Relaxed structures: Pmmn Ag3Sn(100) on P63/mmc Ti2GaC(0001)

1 cell of Ag3Sn(100) on 4 of Ti2GaC(0001), with [001] along [1-100]; the film is strained by +2.8% and +1.8% in the plane and −2.1% along its normal. The learned potential PET-MAD placed the film on the substrate, for up to three pairs of terminations. DFT then relaxed up to 6 Å on each side of the interface, with the rest of the substrate held and the rest of the film rigid, and the same atoms of each slab alone.

The strained slab of Pmmn Ag3Sn(100) alone (15 Ag and 5 Sn atoms), relaxed in r2SCAN+rVV10:
20
Lattice="0 5.3077 0 -6.1288 0 0 0 0 23.04" pbc="T T F"
Sn -3.069 1.738 6.708
Ag -0.004 1.666 6.877
Ag -4.558 4.431 6.865
Ag -1.583 4.431 6.865
Sn -0.006 3.56 9.135
Ag -4.555 0.876 9.18
Ag -1.581 0.878 9.181
Ag -3.07 3.515 9.186
Ag -6.128 1.718 11.519
Sn -3.069 1.746 11.519
Ag -4.605 4.427 11.519
Ag -1.537 4.433 11.52
Ag -3.068 3.499 13.85
Ag -4.548 0.876 13.863
Ag -1.589 0.878 13.86
Sn -0.006 3.548 13.862
Ag -0.006 1.688 16.142
Ag -4.561 4.418 16.139
Ag -1.577 4.416 16.138
Sn -3.069 1.714 16.402
